Relaxed structures: C2/c CaAl4O7(110) on P-1 HfZrO4(110) [baddeleyite (110)]

2 cells of CaAl4O7(110) on 2 of HfZrO4(110), with [001] along [001]; the film is strained by −2.7% and −4.5% in the plane and +3.7% along its normal. The learned potential PET-MAD placed the film on the substrate, for up to three pairs of terminations. DFT then relaxed up to 6 Å on each side of the interface, with the rest of the substrate held and the rest of the film rigid, and the same atoms of each slab alone.

The interface (48 Al, 12 Ca, 20 Hf, 164 O and 20 Zr atoms), relaxed in r2SCAN+rVV10:
264
Lattice="5.2946 0 0 1.6415 14.4732 0 0 0 53.76" pbc="T T F"
O 2.565 4.171 7.184
O 5.079 4.26 7.233
O 3.386 11.407 7.184
O 5.9 11.496 7.233
O 2.279 7.136 7.31
O 3.099 14.373 7.31
O 4.042 0.484 7.513
Zr 3.901 2.577 7.546
O 4.862 7.72 7.513
Zr 4.722 9.813 7.546
Hf 3.81 5.886 7.694
Hf 4.631 13.123 7.694
O 0.282 2.271 8.666
O 1.103 9.508 8.666
Hf 1.251 4.072 8.81
Hf 2.072 11.308 8.81
Zr 0.428 0.232 8.946
Zr 1.248 7.468 8.946
O 2.904 2.699 9.2
O 3.725 9.936 9.2
O 5.277 5.776 9.268
O 6.098 13.013 9.268
O 2.652 5.686 9.381
O 3.473 12.923 9.381
O 1.612 0.665 10.737
O 2.433 7.902 10.737
O 4.253 0.753 10.807
O 5.074 7.989 10.807
O 1.252 3.63 10.887
O 2.072 10.866 10.887
Zr 3.888 6.223 11.049
Zr 4.709 13.46 11.049
Hf 2.961 2.382 11.237
Hf 3.781 9.619 11.237
O 3.889 4.187 11.482
O 4.71 11.424 11.482
O 5.633 5.944 12.205
O 6.454 13.181 12.205
Hf 0.399 0.52 12.516
Hf 1.22 7.757 12.516
Zr 5.626 3.945 12.703
Zr 6.447 11.182 12.703
O 2.972 6.556 12.823
O 3.793 13.792 12.823
O 4.397 2.16 12.919
O 5.217 9.397 12.919
O 1.75 2.221 12.968
O 2.571 9.458 12.968
O 1.611 4.405 14.373
O 4.259 4.466 14.421
O 2.431 11.642 14.373
O 5.08 11.703 14.421
O 0.389 0.071 14.517
O 1.209 7.307 14.517
Zr 3.03 2.681 14.637
Zr 3.851 9.918 14.637
Hf 2.962 6.106 14.824
Hf 3.783 13.343 14.824
O 3.022 0.682 15.135
O 3.843 7.919 15.135
O 4.8 2.428 15.829
O 5.62 9.664 15.829
Hf 5.681 4.24 16.14
Hf 6.501 11.477 16.14
Zr 4.792 0.428 16.327
Zr 5.613 7.665 16.327
O 2.139 3.039 16.448
O 2.959 10.276 16.448
O 4.384 5.88 16.543
O 5.204 13.117 16.543
O 1.737 5.941 16.592
O 2.558 13.178 16.592
O 0.777 0.889 17.997
O 3.425 0.95 18.045
O 1.598 8.125 17.997
O 4.246 8.186 18.045
O 5.67 3.791 18.141
O 6.491 11.027 18.141
Zr 3.017 6.401 18.262
Zr 3.838 13.638 18.262
Hf 2.128 2.589 18.448
Hf 2.949 9.826 18.448
O 3.009 4.402 18.759
O 3.83 11.639 18.759
O 4.751 6.16 19.523
O 5.582 13.383 19.479
Hf 4.834 0.727 19.745
Hf 5.692 7.951 19.734
Zr 4.759 4.134 19.969
Zr 5.589 11.383 19.965
O 2.9 13.947 20.039
O 2.087 6.692 20.066
O 0.887 2.421 20.207
O 3.52 2.369 20.192
O 4.392 9.589 20.188
O 1.749 9.686 20.206
O 4.205 11.83 21.602
O 4.85 0.333 21.723
O 0.68 4.555 21.677
O 3.329 4.603 21.731
O 1.559 11.757 21.711
O 5.823 7.707 21.762
Zr 2.089 2.867 21.918
Zr 3.014 10.149 21.866
Hf 2.96 13.501 22.046
Hf 2.065 6.291 22.147
O 2.18 0.832 22.304
O 3.098 8.137 22.279
O 3.757 2.601 23.218
Zr 4.78 7.702 23.426
Zr 3.887 0.519 23.488
Hf 4.618 4.43 23.513
O 4.66 9.97 23.487
Hf 5.876 11.719 23.61
O 0.984 3.077 23.75
O 3.495 6.147 23.686
O 4.414 13.21 23.731
O 1.755 13.454 23.702
O 0.734 6.064 23.773
O 2.282 10.49 23.867
Al 3.552 9.724 24.956
O 2.466 1.068 25.133
Al 1.053 2.05 25.131
O 5.149 8.406 25.341
O 2.742 8.248 25.443
O 5.043 0.895 25.452
O 3.781 4.418 25.59
O 6.17 11.995 25.616
Ca 2.892 13.262 25.713
Al 1.278 8.329 26.315
Ca 4.086 6.552 26.391
O 3.965 10.665 26.421
Al 3.592 0.953 26.466
O 1.189 3.091 26.551
Al 2.783 3.792 26.889
Al 5.612 11.153 26.995
O 0.971 6.922 27.247
O 4.482 14.109 27.247
O 1.429 9.804 27.303
O 3.776 2.417 27.402
Al 5.305 3.21 27.857
Al 2.957 10.524 27.897
O 2.712 12.226 28.137
O 4.973 4.892 28.229
O 2.373 4.574 28.451
O 5.39 11.741 28.626
Al 1.298 6.013 28.68
Al 4.724 13.347 28.762
O 2.914 6.869 29.211
O 3.593 9.63 29.213
O 0.35 2.338 29.283
O 6.263 14.134 29.316
Al 3.982 5.487 29.6
Al 2.094 12.827 29.65
Al 4.79 1.156 30.216
O 5.601 6.233 30.181
Al 2.953 8.349 30.191
O 3.684 13.511 30.178
Ca 1.789 3.254 30.644
Ca 5.257 10.491 30.644
O 3.203 1.474 30.826
O 1.376 8.71 30.826
O 3.489 4.709 31.061
O 1.662 11.946 31.061
Al 2.168 0.235 31.485
Al 5.636 7.472 31.485
O 0.563 0.889 31.578
O 4.031 8.126 31.578
O 0.467 3.637 32.514
O 3.935 10.873 32.514
Al 4.156 4.29 32.607
Al 2.33 11.527 32.607
O 1.01 7.051 33.03
O 4.478 14.287 33.03
O 3.122 3.052 33.268
O 1.296 10.288 33.268
Ca 4.535 1.27 33.449
Ca 2.709 8.507 33.449
Al 1.541 3.369 33.874
O 4.254 5.501 33.92
Al 5.009 10.606 33.874
O 2.428 12.738 33.92
Al 5.829 6.186 34.445
Al 4.002 13.423 34.445
O 0.857 2.104 34.81
O 1.655 4.873 34.78
O 4.325 9.34 34.81
O 5.124 12.11 34.78
Al 3.2 5.58 35.34
Al 6.668 12.817 35.34
O 2.663 7.228 35.541
O 6.131 14.465 35.541
O 5.333 6.818 36.004
O 3.507 14.054 36.004
Al 1.322 1.228 36.203
Al 4.79 8.464 36.203
O 3.666 4.704 36.733
O 1.84 11.941 36.733
O 2.867 1.936 36.762
O 1.041 9.172 36.762
Al 3.988 0.622 37.098
Al 2.161 7.859 37.098
O 0.268 1.309 37.624
O 3.736 8.545 37.624
Al 2.983 3.439 37.669
Al 6.451 10.676 37.669
Ca 5.282 5.538 38.095
Ca 3.455 12.774 38.095
O 1.402 3.757 38.277
O 4.87 10.994 38.277
O 1.688 6.993 38.513
O 5.156 14.229 38.513
Al 0.367 2.519 38.937
Al 3.835 9.755 38.937
O 4.056 3.173 39.029
O 2.229 10.409 39.029
O 3.96 5.92 39.966
O 2.134 13.157 39.966
Al 2.355 6.574 40.058
Al 5.823 13.81 40.058
O 1.035 2.098 40.482
O 4.503 9.334 40.482
O 1.321 5.335 40.719
O 4.789 12.572 40.719
Ca 2.734 3.554 40.9
Ca 6.202 10.79 40.9
Al 5.035 5.68 41.328
Al 3.208 12.917 41.328
O 4.286 0.556 41.374
O 2.459 7.793 41.374
Al 0.597 1.276 41.943
Al 4.065 8.512 41.943
O 4.305 4.424 42.268
O 5.154 7.158 42.262
O 2.479 11.66 42.268
O 3.328 14.395 42.262
Al 3.252 0.697 42.822
Al 1.426 7.934 42.822
O 2.373 2.261 42.944
O 5.841 9.498 42.944
O 5.03 1.849 43.415
O 3.204 9.086 43.415
Al 4.717 3.549 43.656
Al 2.891 10.785 43.656
O 1.754 6.983 44.238
O 5.222 14.22 44.238
O 0.896 4.23 44.377
O 4.364 11.466 44.377
Al 1.977 2.805 44.589
Al 5.445 10.042 44.589
O 3.577 3.574 45.044
O 1.75 10.811 45.044
Al 0.942 5.824 45.212
Al 4.41 13.06 45.212
Ca 5.051 0.757 45.679
Ca 3.225 7.994 45.679
O 4.642 6.118 45.797
O 2.815 13.355 45.797
O 1.578 1.808 45.876
O 5.046 9.045 45.876
Al 3.463 4.961 46.049
Al 1.636 12.198 46.049
O 2.031 5.64 46.578
O 5.499 12.877 46.578

The strained slab of C2/c CaAl4O7(110) alone (48 Al, 12 Ca and 84 O atoms), relaxed in r2SCAN+rVV10:
144
Lattice="5.2946 0 0 1.6415 14.4732 0 0 0 35.84" pbc="T T F"
O 2.492 1.178 7.111
O 5.96 8.415 7.111
Al 1.06 1.846 7.642
Al 4.528 9.083 7.643
O 2.972 4.965 7.803
O 6.44 12.202 7.803
O 5.175 0.689 7.881
O 3.349 7.926 7.881
Ca 4.755 6.053 8.016
Ca 2.929 13.289 8.016
Al 3.582 0.987 8.474
Al 1.755 8.224 8.474
O 0.955 3.229 8.65
O 4.423 10.465 8.65
Al 2.554 3.996 9.103
Al 6.022 11.233 9.103
O 3.635 2.574 9.32
O 1.809 9.811 9.32
O 0.951 7.055 9.445
O 4.419 14.291 9.445
Al 5.109 3.261 10.035
Al 3.283 10.498 10.035
O 4.793 4.959 10.275
O 2.967 12.196 10.275
O 2.159 4.548 10.742
O 5.626 11.785 10.742
Al 1.28 6.112 10.867
Al 4.748 13.349 10.867
O 5.524 2.384 11.421
O 2.846 6.889 11.426
O 3.698 9.62 11.421
O 6.314 14.125 11.427
Al 3.935 5.534 11.75
Al 2.108 12.77 11.749
O 5.54 6.254 12.314
O 3.713 13.491 12.314
Al 4.793 1.128 12.364
Al 2.966 8.365 12.364
Ca 1.798 3.253 12.791
Ca 5.266 10.489 12.791
O 3.212 1.472 12.973
O 1.386 8.709 12.973
O 3.498 4.708 13.209
O 1.672 11.944 13.209
Al 2.177 0.234 13.633
Al 5.645 7.47 13.633
O 0.572 0.888 13.725
O 4.04 8.124 13.725
O 0.476 3.635 14.662
O 3.944 10.872 14.662
Al 4.165 4.289 14.754
Al 2.339 11.525 14.754
O 1.019 7.049 15.178
O 4.487 14.286 15.178
O 3.131 3.05 15.415
O 1.305 10.287 15.415
Ca 4.545 1.269 15.596
Ca 2.718 8.505 15.596
Al 1.55 3.368 16.022
Al 5.018 10.604 16.022
O 4.263 5.5 16.067
O 2.437 12.736 16.067
Al 5.838 6.185 16.592
Al 4.011 13.421 16.592
O 1.665 4.872 16.927
O 5.133 12.108 16.927
O 0.867 2.102 16.957
O 4.335 9.339 16.957
Al 3.209 5.579 17.487
Al 6.677 12.815 17.487
O 2.672 7.227 17.688
O 6.14 14.463 17.688
O 5.343 6.816 18.151
O 3.516 14.053 18.151
Al 1.332 1.226 18.351
Al 4.8 8.463 18.351
O 2.877 1.934 18.91
O 3.676 4.702 18.88
O 1.05 9.171 18.91
O 1.849 11.939 18.88
Al 3.997 0.621 19.245
Al 2.17 7.857 19.245
O 0.277 1.307 19.771
Al 2.992 3.438 19.816
O 3.745 8.544 19.771
Al 6.46 10.674 19.816
Ca 5.291 5.536 20.242
Ca 3.465 12.773 20.242
O 1.411 3.756 20.424
O 4.879 10.992 20.424
O 1.697 6.991 20.66
O 5.165 14.228 20.66
Al 0.376 2.517 21.084
Al 3.844 9.754 21.084
O 4.065 3.171 21.176
O 2.239 10.408 21.176
O 3.97 5.919 22.113
O 2.143 13.155 22.113
Al 2.364 6.572 22.206
Al 5.832 13.809 22.206
O 1.044 2.096 22.629
O 4.512 9.333 22.629
O 1.33 5.334 22.866
O 4.798 12.57 22.866
Ca 2.743 3.552 23.047
Ca 6.211 10.789 23.047
O 4.295 0.554 23.521
Al 5.044 5.679 23.475
O 2.469 7.791 23.521
Al 3.217 12.915 23.475
Al 0.606 1.274 24.09
Al 4.074 8.511 24.09
O 4.315 4.422 24.415
O 5.163 7.157 24.409
O 2.488 11.659 24.415
O 3.337 14.394 24.409
Al 3.262 0.696 24.97
Al 1.435 7.933 24.97
O 2.382 2.26 25.091
O 5.851 9.496 25.091
O 5.04 1.848 25.562
O 3.213 9.085 25.562
Al 4.726 3.547 25.803
Al 2.9 10.784 25.803
O 1.763 6.982 26.385
O 5.231 14.218 26.385
O 0.905 4.228 26.524
O 4.373 11.464 26.524
Al 1.986 2.804 26.736
Al 5.455 10.04 26.736
O 3.586 3.573 27.192
O 1.759 10.809 27.192
Al 0.952 5.822 27.359
Al 4.42 13.059 27.359
Ca 5.06 0.756 27.826
Ca 3.234 7.992 27.826
O 4.651 6.117 27.945
O 2.824 13.353 27.945
O 1.587 1.807 28.023
O 5.055 9.044 28.023
Al 3.472 4.96 28.197
Al 1.645 12.196 28.197
O 2.04 5.639 28.726
O 5.508 12.875 28.726
